Relaxed surfaces of LaTa3MoW2S12 (P21/m)

Miller indices refer to the conventional cell with roughly a = 9.8 Å, b = 14.3 Å, c = 6.5 Å, beta = 120.0°. A slab's termination, or an adsorbate's site, needn't be the most stable one. Unless it was free, the lattice is the bulk crystal's, which may come from another functional.

A (010) slab (4 La, 4 Mo, 48 S, 12 Ta and 8 W atoms), relaxed in r2SCAN+rVV10:
76
Lattice="8.6066 0 0 -2.4741 12.7853 0 0 0 30.1967" pbc="T T F"
La -2.456 12.778 8.133
S 3.71 0.727 9.882
S 0.616 1.866 9.887
S 6.138 2.857 9.866
S 3.047 3.957 9.866
S 0.005 4.989 9.907
S 5.502 6.08 9.89
S 2.458 7.103 9.895
S -0.641 8.191 9.888
S 4.907 9.209 9.881
S 1.823 10.327 9.875
S -1.168 11.313 9.93
S 4.218 12.453 9.906
Mo 7.942 3.211 11.445
Ta 4.902 4.259 11.438
W 1.846 5.354 11.449
Ta -1.234 6.409 11.443
Ta 0.013 0.017 11.463
W 5.517 1.131 11.451
Ta 2.502 2.158 11.454
W 4.272 7.491 11.455
Ta 1.235 8.532 11.45
Mo 6.71 9.58 11.455
Ta 3.675 10.605 11.463
W 0.655 11.764 11.455
S 3.717 0.728 13.02
S 0.614 1.844 13.006
S 6.135 2.852 13.025
S 3.054 3.947 13.028
S 0.033 4.948 12.989
S 5.465 6.065 13.009
S 2.456 7.104 13.017
S -0.629 8.231 13.02
S 4.904 9.215 13.039
S 1.82 10.337 13.036
S -1.184 11.339 12.979
S 4.235 12.46 13
La 0.009 0.003 15.111
La 7.361 6.389 15.085
S 1.905 0.328 17.188
S 7.337 1.445 17.208
S 4.316 2.446 17.168
S 1.234 3.54 17.172
S 6.755 4.549 17.191
S 3.653 5.665 17.177
S 0.66 6.718 17.197
S 6.079 7.839 17.218
S 3.076 8.841 17.161
S -0.009 9.963 17.158
S 5.525 10.947 17.177
S 2.439 12.074 17.18
W 5.524 1.038 18.747
Ta 4.867 4.235 18.743
W 1.852 5.261 18.746
Ta 7.357 6.375 18.734
W 4.241 7.414 18.741
Ta 1.221 8.573 18.733
Mo -1.815 9.598 18.742
Ta 3.661 10.646 18.747
W 0.624 11.687 18.742
Ta 2.467 2.134 18.759
Mo -0.572 3.182 18.751
Ta 6.13 12.769 18.754
S 1.868 0.313 20.307
S 7.365 1.404 20.289
S 4.322 2.436 20.331
S 1.232 3.536 20.331
S 6.754 4.526 20.309
S 3.66 5.666 20.315
S 0.678 6.725 20.291
S 6.063 7.865 20.266
S 3.072 8.851 20.322
S -0.011 9.969 20.316
S 5.537 10.987 20.309
S 2.437 12.075 20.302
La 7.352 6.4 22.064

A (010) slab (8 La, 8 Mo, 96 S, 24 Ta and 16 W atoms), relaxed in r2SCAN+rVV10 with the first 78 atoms held:
152
Lattice="8.6066 0 0 -2.4741 12.7853 0 0 0 44.7533" pbc="T T F"
La 0 0 15.098
La -1.237 6.393 15.098
S 1.896 0.332 17.192
S 7.319 1.448 17.21
S 4.308 2.451 17.154
S 1.225 3.562 17.152
S 6.751 4.556 17.182
S 3.659 5.678 17.17
S 0.659 6.725 17.192
S 6.082 7.841 17.21
S 3.07 8.844 17.154
S -0.012 9.954 17.152
S 5.514 10.949 17.182
S 2.421 12.07 17.17
W 5.487 1.033 18.737
Ta 2.459 2.173 18.737
Mo -0.573 3.2 18.737
Ta 4.869 4.249 18.737
W 1.855 5.276 18.737
Ta 7.355 6.382 18.737
W 4.25 7.425 18.737
Ta 1.222 8.566 18.737
Mo -1.81 9.592 18.737
Ta 3.632 10.641 18.737
W 0.618 11.668 18.737
Ta 6.118 12.774 18.737
S 1.896 0.332 20.283
S 7.319 1.448 20.265
S 4.308 2.451 20.321
S 1.225 3.562 20.323
S 6.751 4.556 20.293
S 3.659 5.678 20.305
S 0.659 6.725 20.283
S 6.082 7.841 20.265
S 3.07 8.844 20.321
S -0.012 9.954 20.323
S 5.514 10.949 20.293
S 2.421 12.07 20.305
La 0 0 22.377
La -1.237 6.393 22.377
S 3.711 0.715 24.448
S 6.144 2.831 24.431
S 3.062 3.941 24.432
S 2.474 7.108 24.448
S 4.907 9.224 24.431
S 1.825 10.334 24.432
S 0.618 1.836 24.46
S 0.051 4.944 24.488
S 5.473 6.061 24.47
S -0.619 8.229 24.46
S -1.186 11.337 24.488
S 4.236 12.453 24.47
Ta 0.014 0.011 26.016
W 5.514 1.117 26.016
Ta 2.501 2.144 26.016
Mo 7.943 3.193 26.016
Ta 4.911 4.22 26.016
W 1.883 5.36 26.016
Ta -1.223 6.404 26.016
W 4.277 7.51 26.016
Ta 1.264 8.537 26.016
Mo 6.706 9.586 26.016
Ta 3.674 10.612 26.016
W 0.646 11.753 26.016
S 0.051 4.944 27.543
S -1.186 11.337 27.543
S 3.711 0.715 27.583
S 0.618 1.836 27.571
S 6.144 2.831 27.601
S 3.062 3.941 27.599
S 5.473 6.061 27.561
S 2.474 7.108 27.583
S -0.619 8.229 27.571
S 4.907 9.224 27.601
S 1.825 10.334 27.599
S 4.236 12.453 27.561
La 0 0 29.655
La -1.237 6.393 29.655
La -2.456 12.775 8.134
S 3.71 0.724 9.883
S 0.617 1.863 9.888
S 6.138 2.854 9.867
S 3.048 3.953 9.867
S 0.006 4.985 9.907
S 5.503 6.076 9.891
S 2.46 7.099 9.895
S -0.64 8.188 9.888
S 4.907 9.206 9.881
S 1.824 10.324 9.876
S -1.167 11.31 9.931
S 4.218 12.45 9.906
Mo 7.943 3.208 11.446
Ta 4.903 4.257 11.439
W 1.847 5.351 11.45
Ta -1.233 6.406 11.443
Ta 1.236 8.528 11.45
Ta 0.013 0.014 11.464
W 5.518 1.129 11.451
Ta 2.503 2.155 11.455
W 4.273 7.487 11.456
Mo 6.711 9.576 11.455
Ta 3.675 10.601 11.463
W 0.656 11.761 11.456
S 3.717 0.725 13.021
S 0.615 1.842 13.007
S 6.136 2.85 13.026
S 3.055 3.944 13.029
S 0.033 4.946 12.989
S 5.469 6.062 13.01
S 2.457 7.1 13.017
S -0.628 8.228 13.019
S 4.905 9.211 13.039
S 1.82 10.333 13.036
S -1.183 11.335 12.98
S 4.234 12.456 13
S 1.901 0.33 31.743
S 4.315 2.448 31.724
S 1.233 3.543 31.727
S 6.755 4.551 31.746
S 3.653 5.668 31.732
S 3.075 8.845 31.717
S -0.01 9.967 31.714
S 5.524 10.95 31.735
S 2.438 12.078 31.737
S 7.336 1.447 31.765
S 0.662 6.722 31.753
S 6.079 7.843 31.774
W 5.523 1.042 33.304
Ta 2.466 2.136 33.314
Mo -0.574 3.185 33.307
Ta 4.866 4.237 33.298
W 1.852 5.263 33.302
Ta 7.356 6.378 33.289
W 4.24 7.417 33.297
Ta 1.22 8.577 33.29
Mo -1.816 9.602 33.299
Ta 3.659 10.65 33.303
W 0.622 11.691 33.298
Ta 6.129 12.772 33.311
S 7.364 1.407 34.846
S 0.678 6.728 34.847
S 6.062 7.868 34.822
S 1.867 0.316 34.862
S 4.321 2.439 34.886
S 1.231 3.538 34.886
S 6.752 4.53 34.865
S 3.659 5.669 34.87
S 3.071 8.854 34.878
S -0.012 9.972 34.872
S 5.536 10.99 34.866
S 2.436 12.079 34.859
La 7.352 6.403 36.62
